Relaxed structures from a DFT study of F on O's site in amorphous In-Ga oxide (In:Ga = 3:1)

They can include metastable forms and reference structures, such as a clean host or a free molecule. Learned potentials proposed many of the starting structures, and made any amorphous part.

A periodic cell (FGa18In54O107, charge +1), relaxed in r2SCAN:
180
Lattice="13.2832 0 0 0 13.2832 0 0 0 13.2832" pbc="T T T"
O 13.162 0.384 0.044
O 7.975 12.459 0.026
In 10.856 2.03 0.145
In 0.683 2.593 0.114
O 4.024 4.772 0.232
O 5.098 2.288 0.282
O 13.021 5.177 0.308
O 5.703 7.515 0.297
O 12.913 11.069 0.3
O 10.301 11.437 0.252
In 12.27 7.22 0.866
O 5.212 12.663 0.941
Ga 9.348 12.733 1.222
Ga 11.38 10.146 1.329
In 3.796 1.004 1.399
In 9.503 5.399 1.362
O 3.069 8.783 1.443
O 2.147 12.928 1.437
Ga 8.374 8.858 1.464
O 12.268 2.815 1.588
In 6.557 3.43 1.621
O 10.519 0.743 1.733
O 7.461 1.554 1.656
O 6.813 9.788 1.661
In 2.901 10.966 1.841
In 0.123 12.482 2.012
O 1.735 3.164 2.051
O 8.613 7.155 2.085
In 5.141 8.484 2.084
In 3.239 4.755 2.215
O 12.229 8.695 2.37
O 9.745 9.647 2.408
In 13.037 4.65 2.473
O 1.443 5.867 2.502
O 11.282 5.957 2.462
In 6.411 11.668 2.461
O 8.083 4.522 2.675
O 11.739 11.428 2.77
O 4.909 3.651 2.884
O 4.03 6.615 2.913
O 4.61 10.608 2.882
O 1.193 10.846 2.868
O 8.536 12.322 2.882
In 2.135 7.752 3.042
O 3.353 1.179 3.403
In 11.579 1.834 3.382
O 13.241 0.575 3.665
In 7.936 1.018 3.679
In 10.697 7.84 3.666
In 7.563 6.22 3.787
In 1.497 2.116 3.897
O 6.24 7.909 3.856
O 6.089 13.191 3.864
In 10.033 11.216 3.988
O 9.732 2.11 4.147
In 13.126 9.979 4.08
O 12.926 3.411 4.252
O 0.687 8.093 4.414
O 3.591 8.694 4.415
Ga 4.446 0.272 4.558
Ga 4.602 7.085 4.67
O 8.829 7.74 4.822
Ga 4.433 10.306 4.782
O 7.119 2.532 4.898
In 5.256 3.536 4.938
O 11.259 9.572 4.899
O 6.298 10.429 4.914
O 5.689 5.608 4.991
F 3.102 3.988 5.182
Ga 7.374 8.885 5.22
O 3.717 12.009 5.226
O 11.452 6.706 5.3
In 9.015 3.453 5.509
O 8.737 10.377 5.501
O 8.272 5.342 5.597
O 0.445 11.232 5.711
O 10.97 12.322 5.67
O 4.562 1.647 5.835
O 8.242 0.217 5.893
O 1.468 1.482 5.901
In 13.036 13.226 5.863
In 0.059 7.081 6.086
O 11.779 1.665 6.236
O 3.435 6.814 6.206
In 7.278 11.707 6.278
In 12.498 3.654 6.432
O 0.758 5.165 6.569
In 9.776 6.612 6.552
O 6.498 7.967 6.659
O 4.276 9.829 6.704
In 10.484 10.225 6.727
In 10.076 0.579 6.937
In 6.728 1.581 6.898
Ga 3.006 1.734 6.883
O 10.508 4.461 6.88
O 6.045 3.727 7.016
In 6.516 5.828 6.955
Ga 3.087 8.436 7.038
O 1.273 8.639 7.085
In 2.808 5.081 7.155
Ga 0.646 10.389 7.314
In 3.896 11.855 7.331
O 5.837 12.847 7.252
O 8.783 2.356 7.404
O 10.159 8.368 7.698
O 3.096 3.192 7.997
O 7.424 10.502 8.037
O 13.09 12.794 8.002
O 3.175 0.389 8.102
O 12.55 6.884 8.111
O 9.893 11.729 8.125
O 8.303 6.021 8.197
O 12.268 10.063 8.157
In 5.817 9.213 8.314
O 2.051 11.101 8.26
O 4.785 5.574 8.416
O 12.889 3.735 8.589
In 9.157 4.069 8.597
Ga 11.66 8.341 8.768
O 3.772 8.387 8.836
O 6.15 1.699 8.909
Ga 0.074 5.506 8.997
In 5.394 3.585 9.092
O 10.769 0.83 9.181
O 1.976 5.424 9.216
O 4.798 11.135 9.194
In 11.62 11.995 9.238
In 1.476 13.135 9.161
Ga 8.517 11.157 9.322
In 5.8 13.049 9.512
O 6.906 8.173 9.803
O 7.888 12.827 9.793
In 12.105 2.318 9.932
In 2.083 3.316 9.926
O 7.292 4.358 9.867
Ga 7.402 6.363 9.925
In 3.853 6.606 9.986
In 3.005 10.268 9.996
O 0.846 1.644 10.057
O 10.171 3.528 10.348
O 11.539 8.43 10.547
In 9.159 0.946 10.585
O 4.064 3.406 10.704
O 12.891 5.645 10.778
O 9.431 10.594 10.783
O 2.406 12.285 10.763
O 1.449 9.348 10.953
O 12.45 11.607 11.034
O 5.697 6.327 11.121
O 8.758 6.269 11.161
O 4.329 9.407 11.544
O 5.321 13.279 11.51
O 7.931 1.986 11.841
In 8.231 4.073 11.753
O 2.978 6.802 11.817
In 9.92 7.966 11.774
In 6.289 8.561 11.803
In 12.885 9.558 11.828
O 6.705 10.619 11.752
O 12.286 2.826 12.006
O 1.813 3.862 12.036
In 11.434 4.785 11.99
O 10.591 0.46 12.053
In 1.175 5.894 12.197
Ga 8.467 10.897 12.334
In 4.89 11.445 12.346
Ga 3.697 3.169 12.501
Ga 11.794 12.371 12.607
In 1.756 12.826 12.598
In 2.61 8.734 12.651
Ga 5.434 5.814 12.895
O 8.435 8.992 12.873
In 6.6 0.803 13.021
O 2.596 1.6 12.963
O 10.599 6.396 13.048
O 0.65 7.848 13.034
O 11.316 8.938 13.137
O 2.933 11.006 13.05
O 9.806 3.839 13.223
O 6.917 4.728 13.273

A periodic cell (FGa18In54O107, charge +1), relaxed in HSE06:
180
Lattice="13.2832 0 0 0 13.2832 0 0 0 13.2832" pbc="T T T"
O 13.169 0.375 0.041
O 7.99 12.462 0.015
In 10.858 2.046 0.127
In 0.682 2.589 0.098
O 4.019 4.762 0.231
O 5.088 2.27 0.281
O 13.028 5.184 0.303
O 5.69 7.506 0.306
O 12.919 11.072 0.298
O 10.317 11.448 0.271
In 12.271 7.225 0.86
O 5.228 12.664 0.942
Ga 9.355 12.735 1.222
Ga 11.381 10.151 1.334
In 3.8 0.978 1.387
In 9.534 5.411 1.367
O 3.067 8.772 1.445
O 2.147 12.911 1.442
Ga 8.383 8.862 1.494
O 12.277 2.816 1.562
In 6.553 3.436 1.617
O 10.482 0.788 1.718
O 7.441 1.567 1.663
O 6.819 9.777 1.718
In 2.889 10.945 1.849
In 0.122 12.471 2.011
O 1.729 3.162 2.054
O 8.674 7.167 2.121
In 5.139 8.479 2.096
In 3.246 4.744 2.215
O 12.213 8.689 2.37
O 9.749 9.667 2.424
In 13.053 4.645 2.46
O 1.459 5.85 2.512
O 11.309 5.949 2.452
In 6.406 11.665 2.467
O 8.075 4.556 2.639
O 11.738 11.436 2.772
O 4.925 3.671 2.89
O 4.03 6.606 2.923
O 4.602 10.612 2.883
O 1.184 10.846 2.869
O 8.545 12.336 2.884
In 2.151 7.73 3.05
In 11.564 1.849 3.344
O 3.361 1.167 3.382
O 13.211 0.579 3.645
In 7.936 1.023 3.673
In 10.693 7.856 3.666
In 7.579 6.224 3.789
In 1.483 2.081 3.861
O 6.248 7.892 3.856
O 6.099 13.185 3.86
In 10.04 11.225 3.996
In 13.131 9.976 4.082
O 9.739 2.1 4.173
O 12.9 3.4 4.231
O 0.7 8.098 4.403
O 3.616 8.685 4.41
Ga 4.453 0.272 4.549
Ga 4.611 7.072 4.676
O 8.829 7.747 4.835
Ga 4.443 10.302 4.787
O 7.126 2.524 4.902
In 5.275 3.538 4.94
O 11.263 9.592 4.896
O 6.304 10.422 4.935
O 5.703 5.604 5.003
F 3.137 4.006 5.194
Ga 7.371 8.88 5.231
O 3.744 12.008 5.234
O 11.45 6.741 5.298
In 9.008 3.452 5.516
O 8.744 10.389 5.51
O 8.28 5.342 5.586
O 0.428 11.245 5.707
O 10.96 12.339 5.687
O 4.567 1.65 5.819
O 8.236 0.22 5.932
O 1.48 1.467 5.854
In 13.027 13.236 5.862
In 0.06 7.088 6.074
O 3.446 6.809 6.222
O 11.796 1.669 6.279
In 7.282 11.704 6.291
In 12.482 3.669 6.412
O 0.747 5.169 6.524
In 9.775 6.615 6.538
O 6.495 7.959 6.666
O 4.273 9.829 6.71
In 10.487 10.221 6.727
In 10.078 0.603 6.928
In 6.73 1.581 6.904
Ga 3.003 1.74 6.854
O 10.498 4.474 6.859
O 6.059 3.723 7.022
In 6.517 5.822 6.958
Ga 3.09 8.433 7.043
In 2.783 5.077 7.141
O 1.281 8.652 7.053
Ga 0.657 10.397 7.304
In 3.903 11.856 7.336
O 5.843 12.842 7.261
O 8.79 2.377 7.407
O 10.181 8.359 7.684
O 3.073 3.193 7.971
O 7.411 10.5 8.046
O 13.113 12.802 8.002
O 3.159 0.387 8.065
O 12.588 6.907 8.113
O 12.28 10.065 8.144
O 8.296 6.016 8.195
O 9.912 11.694 8.155
In 5.808 9.21 8.306
O 2.057 11.103 8.261
O 4.798 5.559 8.434
O 12.835 3.768 8.56
In 9.17 4.085 8.595
Ga 11.671 8.346 8.766
O 3.768 8.385 8.837
O 6.139 1.691 8.902
Ga 0.066 5.508 8.999
In 5.417 3.585 9.1
O 10.764 0.842 9.197
O 1.969 5.406 9.194
O 4.785 11.146 9.202
In 11.649 12.008 9.213
In 1.49 13.163 9.155
Ga 8.527 11.125 9.326
In 5.82 13.041 9.512
O 6.856 8.162 9.805
O 7.897 12.792 9.813
In 12.098 2.349 9.911
In 2.108 3.322 9.916
O 7.304 4.365 9.878
Ga 7.403 6.368 9.929
O 0.84 1.686 9.994
In 3.856 6.607 9.974
In 2.991 10.282 10.002
O 10.194 3.599 10.34
O 11.526 8.432 10.543
In 9.165 0.89 10.611
O 4.07 3.377 10.698
O 12.901 5.64 10.78
O 9.36 10.516 10.807
O 2.361 12.296 10.77
O 1.441 9.387 10.982
O 12.388 11.585 11.031
O 5.678 6.33 11.133
O 8.739 6.3 11.174
O 4.294 9.409 11.541
O 5.354 13.256 11.51
O 7.952 1.979 11.832
In 8.241 4.071 11.751
O 2.948 6.807 11.781
In 9.912 7.984 11.784
In 6.233 8.539 11.798
In 12.869 9.558 11.823
O 6.661 10.571 11.838
O 12.285 2.831 11.99
O 1.817 3.853 12.029
In 11.44 4.794 11.985
O 10.597 0.463 12.069
In 1.172 5.884 12.195
Ga 8.428 10.867 12.357
In 4.879 11.45 12.361
Ga 3.695 3.156 12.499
In 2.594 8.725 12.649
Ga 11.793 12.366 12.612
In 1.75 12.813 12.616
Ga 5.432 5.803 12.9
O 8.448 8.989 12.917
In 6.61 0.807 13.022
O 2.586 1.592 12.973
O 10.608 6.401 13.04
O 0.649 7.836 13.031
O 11.325 8.942 13.139
O 2.945 11.015 13.065
O 9.811 3.854 13.218
O 6.897 4.695 13.249

A periodic cell (FGa18In54O107, charge -1), relaxed in r2SCAN:
180
Lattice="13.2832 0 0 0 13.2832 0 0 0 13.2832" pbc="T T T"
O 13.133 0.349 0.036
O 6.925 4.745 0.044
In 10.871 1.994 0.147
In 0.696 2.642 0.098
O 7.946 12.442 0.068
O 13.031 5.133 0.231
O 5.096 2.296 0.268
O 4.037 4.779 0.26
O 12.875 11.023 0.305
O 10.279 11.41 0.259
O 5.749 7.548 0.355
In 12.283 7.168 0.836
O 5.194 12.663 0.932
Ga 9.348 12.725 1.223
Ga 11.376 10.102 1.318
In 3.793 1.014 1.383
In 9.505 5.351 1.359
O 3.031 8.825 1.425
Ga 8.371 8.85 1.44
O 2.12 12.951 1.425
O 12.268 2.799 1.592
In 6.541 3.417 1.636
O 7.446 1.541 1.672
O 6.833 9.806 1.669
O 10.533 0.717 1.75
In 2.902 11.003 1.827
In 0.104 12.476 1.992
O 1.713 3.186 2.071
O 8.632 7.142 2.055
In 5.122 8.531 2.079
In 3.224 4.792 2.203
O 1.401 5.949 2.349
In 13.065 4.627 2.445
O 11.296 5.923 2.439
O 12.24 8.656 2.359
O 9.744 9.623 2.407
In 6.414 11.684 2.443
O 8.09 4.503 2.676
O 11.744 11.393 2.768
O 4.885 3.64 2.889
O 4.037 6.669 2.87
O 4.607 10.617 2.876
O 1.195 10.852 2.863
O 8.548 12.314 2.887
In 2.112 7.787 3.021
O 3.363 1.108 3.387
In 11.597 1.835 3.406
In 10.676 7.826 3.634
O 13.243 0.552 3.671
In 7.955 1.005 3.686
In 7.559 6.226 3.748
O 6.245 7.941 3.844
In 1.529 2.057 3.918
O 6.101 13.181 3.867
In 10.04 11.205 3.977
O 9.74 2.127 4.137
In 13.125 9.98 4.068
O 12.956 3.414 4.271
O 0.671 8.083 4.445
O 3.566 8.704 4.402
Ga 4.459 0.255 4.575
Ga 4.645 7.129 4.645
O 8.817 7.747 4.783
Ga 4.428 10.297 4.793
O 7.134 2.519 4.892
In 5.278 3.518 4.938
O 5.706 5.6 4.895
O 11.269 9.542 4.901
O 6.294 10.44 4.902
F 3.004 3.457 5.051
Ga 7.39 8.907 5.196
O 3.718 11.991 5.231
O 11.363 6.691 5.293
In 2.231 5.448 5.425
In 9.004 3.453 5.515
O 8.744 10.383 5.486
O 8.264 5.346 5.551
O 0.441 11.202 5.724
O 10.987 12.304 5.656
O 8.255 0.201 5.87
O 1.509 1.387 5.941
O 4.619 1.608 5.857
In 13.072 13.215 5.887
O 11.772 1.642 6.215
In 13.151 7.228 6.157
O 3.704 6.797 6.321
In 7.278 11.7 6.272
In 12.42 3.648 6.443
In 9.698 6.622 6.567
O 6.573 8.006 6.648
O 0.563 5.257 6.662
O 4.286 9.806 6.722
In 10.496 10.256 6.715
In 10.077 0.557 6.94
In 6.724 1.568 6.892
Ga 3.051 1.811 6.929
O 10.466 4.444 6.884
In 6.503 5.866 6.892
O 6.037 3.768 6.964
Ga 3.123 8.377 7.099
O 1.299 8.623 7.103
O 5.847 12.828 7.247
Ga 0.66 10.375 7.335
In 3.905 11.843 7.336
O 8.774 2.327 7.401
O 10.133 8.402 7.668
O 3.232 3.251 8.032
O 7.434 10.529 8.05
O 13.097 12.773 8.018
O 3.217 0.388 8.099
O 9.898 11.764 8.098
O 8.309 5.987 8.173
O 12.503 6.936 8.168
O 12.263 10.06 8.164
In 5.85 9.195 8.334
O 2.061 11.101 8.264
O 12.896 3.728 8.564
In 9.11 4.052 8.619
O 5.428 5.822 8.746
Ga 11.582 8.37 8.8
O 6.083 1.724 8.866
Ga 0.125 5.512 8.928
O 3.775 8.377 8.89
In 5.323 3.622 8.99
In 1.505 13.161 9.137
O 10.812 0.811 9.179
O 4.804 11.142 9.21
Ga 8.5 11.263 9.312
In 11.609 11.997 9.261
O 1.922 5.488 9.522
In 5.774 13.087 9.498
O 7.887 12.955 9.714
In 2.142 3.367 9.832
O 6.929 8.187 9.82
In 12.151 2.309 9.906
O 7.307 4.241 9.873
Ga 7.169 6.278 9.853
O 0.896 1.672 10.031
In 3.837 6.534 9.974
In 3.009 10.264 10.003
O 10.15 3.388 10.328
In 9.186 1.045 10.564
O 11.424 8.482 10.565
O 4.107 3.551 10.714
O 12.765 5.641 10.702
O 2.412 12.299 10.749
O 9.451 10.782 10.772
O 1.422 9.378 10.947
O 12.451 11.588 11.045
O 8.629 6.229 11.109
O 5.673 6.398 11.24
O 5.324 0.003 11.506
O 4.323 9.434 11.578
O 6.711 10.627 11.745
In 8.189 4.09 11.765
O 2.987 6.822 11.842
In 9.847 7.855 11.771
In 6.279 8.552 11.795
In 12.842 9.528 11.832
O 7.931 1.987 11.883
O 12.295 2.773 11.996
O 1.827 3.856 12.021
In 11.432 4.726 11.982
In 1.153 5.887 12.007
O 10.549 0.429 12.072
Ga 8.472 10.911 12.329
In 4.884 11.448 12.327
Ga 3.693 3.211 12.479
In 2.575 8.731 12.638
Ga 11.769 12.344 12.604
In 1.749 12.853 12.576
O 8.436 8.999 12.848
O 0.598 7.825 12.941
In 6.6 0.805 13.018
O 2.598 1.611 12.956
Ga 5.439 5.846 12.973
O 10.571 6.335 13.033
O 2.912 11.041 13.039
O 11.269 8.876 13.148
O 9.805 3.796 13.211

A periodic cell (FGa18In54O107, charge -1), relaxed in HSE06:
180
Lattice="13.2832 0 0 0 13.2832 0 0 0 13.2832" pbc="T T T"
O 13.144 0.354 0.02
O 6.883 4.722 0.035
In 10.848 2.017 0.103
In 0.678 2.616 0.084
O 7.925 12.419 0.116
O 13.01 5.151 0.227
O 5.081 2.283 0.286
O 4.016 4.777 0.286
O 12.872 11.047 0.302
O 10.287 11.434 0.272
O 5.716 7.552 0.359
In 12.283 7.194 0.845
O 5.191 12.683 0.912
Ga 9.356 12.729 1.234
Ga 11.371 10.123 1.325
In 3.79 0.997 1.386
In 9.532 5.377 1.371
O 3.035 8.839 1.408
O 2.117 12.942 1.443
O 12.263 2.818 1.539
Ga 8.383 8.853 1.482
In 6.524 3.424 1.648
O 10.499 0.773 1.714
O 7.43 1.56 1.68
O 6.844 9.796 1.735
In 2.899 10.994 1.836
In 0.105 12.467 1.994
O 1.687 3.204 2.089
O 8.682 7.156 2.109
In 5.122 8.542 2.098
In 3.209 4.808 2.235
O 1.387 6.008 2.208
In 13.095 4.639 2.423
O 11.321 5.924 2.432
O 12.219 8.667 2.368
O 9.75 9.649 2.43
In 6.424 11.706 2.393
O 8.083 4.537 2.644
O 4.053 6.684 2.849
O 1.183 10.84 2.846
O 11.739 11.415 2.772
O 4.891 3.666 2.916
O 4.62 10.654 2.862
O 8.573 12.334 2.904
In 2.127 7.78 2.993
In 11.589 1.86 3.34
O 3.373 1.13 3.386
O 13.223 0.577 3.641
In 10.673 7.85 3.649
In 7.956 1.008 3.682
In 7.568 6.226 3.764
O 6.109 13.179 3.827
In 1.52 2.058 3.907
O 6.258 7.922 3.853
In 10.053 11.219 4.002
In 13.138 9.974 4.071
O 9.759 2.104 4.16
O 12.918 3.412 4.231
O 3.613 8.723 4.33
O 0.696 8.081 4.422
Ga 4.477 0.253 4.556
Ga 4.638 7.119 4.635
O 8.82 7.748 4.812
Ga 4.452 10.303 4.785
O 7.149 2.517 4.887
O 5.708 5.602 4.925
O 11.281 9.571 4.904
O 6.307 10.427 4.948
In 5.298 3.52 4.955
Ga 7.382 8.892 5.217
O 3.755 11.992 5.233
F 3.067 3.413 5.271
In 2.207 5.402 5.254
O 11.371 6.74 5.304
In 9.004 3.448 5.509
O 8.268 5.337 5.544
O 8.761 10.382 5.507
O 0.435 11.225 5.704
O 10.987 12.323 5.682
O 8.252 0.193 5.899
O 1.524 1.375 5.902
O 4.67 1.576 5.853
In 13.074 13.236 5.876
In 13.181 7.223 6.144
O 3.611 6.801 6.242
O 11.805 1.657 6.268
In 7.302 11.684 6.303
In 12.406 3.679 6.415
O 0.572 5.249 6.527
In 9.703 6.609 6.561
O 6.561 7.99 6.667
O 4.272 9.794 6.715
In 10.501 10.228 6.729
In 10.091 0.581 6.921
In 6.732 1.556 6.89
Ga 3.074 1.819 6.895
O 10.453 4.451 6.861
In 6.506 5.851 6.908
O 6.057 3.753 6.976
Ga 3.107 8.366 7.081
O 1.292 8.653 7.06
Ga 0.668 10.405 7.317
In 3.924 11.833 7.335
O 5.871 12.807 7.275
O 8.782 2.333 7.383
O 10.176 8.367 7.668
O 3.206 0.37 8.041
O 13.153 12.749 8
O 3.284 3.174 8.097
O 7.427 10.523 8.081
O 9.924 11.707 8.136
O 8.303 5.974 8.172
O 12.583 6.943 8.174
O 12.281 10.053 8.152
In 5.834 9.192 8.328
O 2.077 11.096 8.259
O 12.845 3.78 8.533
In 9.082 4.045 8.605
O 5.411 5.79 8.751
Ga 11.623 8.357 8.8
O 6.134 1.706 8.871
O 3.756 8.355 8.87
In 5.327 3.587 9.003
Ga 0.129 5.511 8.975
In 1.536 13.191 9.124
O 10.836 0.802 9.153
O 4.797 11.138 9.215
In 11.657 12.017 9.218
Ga 8.53 11.221 9.338
O 1.934 5.447 9.501
In 5.837 13.063 9.494
O 6.862 8.172 9.83
O 7.938 12.918 9.767
In 12.139 2.344 9.865
In 2.175 3.356 9.857
O 7.303 4.247 9.888
Ga 7.15 6.272 9.87
O 0.88 1.708 9.966
In 3.823 6.528 9.958
In 2.989 10.268 9.993
O 10.108 3.314 10.275
In 9.205 1.077 10.544
O 11.428 8.45 10.563
O 4.119 3.517 10.746
O 12.783 5.632 10.734
O 9.355 10.627 10.82
O 2.37 12.314 10.755
O 1.407 9.424 10.973
O 12.373 11.562 11.036
O 8.612 6.247 11.12
O 5.636 6.387 11.25
O 5.367 13.268 11.489
O 4.272 9.442 11.562
In 8.168 4.095 11.776
O 2.951 6.831 11.809
In 9.83 7.889 11.775
In 6.208 8.534 11.795
In 12.82 9.531 11.827
O 7.951 1.985 11.897
O 6.648 10.578 11.857
O 12.278 2.793 11.962
O 1.82 3.846 12.044
In 11.452 4.757 12.025
O 10.548 0.441 12.058
In 1.155 5.877 12.058
In 4.851 11.465 12.319
Ga 8.416 10.876 12.372
Ga 3.689 3.207 12.509
In 2.553 8.73 12.631
Ga 11.758 12.351 12.598
In 1.745 12.845 12.595
O 0.585 7.832 12.935
O 8.437 8.984 12.905
In 6.606 0.812 13.018
O 2.583 1.604 12.979
Ga 5.415 5.843 12.986
O 10.566 6.368 13.038
O 2.918 11.067 13.053
O 9.807 3.833 13.191
O 11.275 8.898 13.152
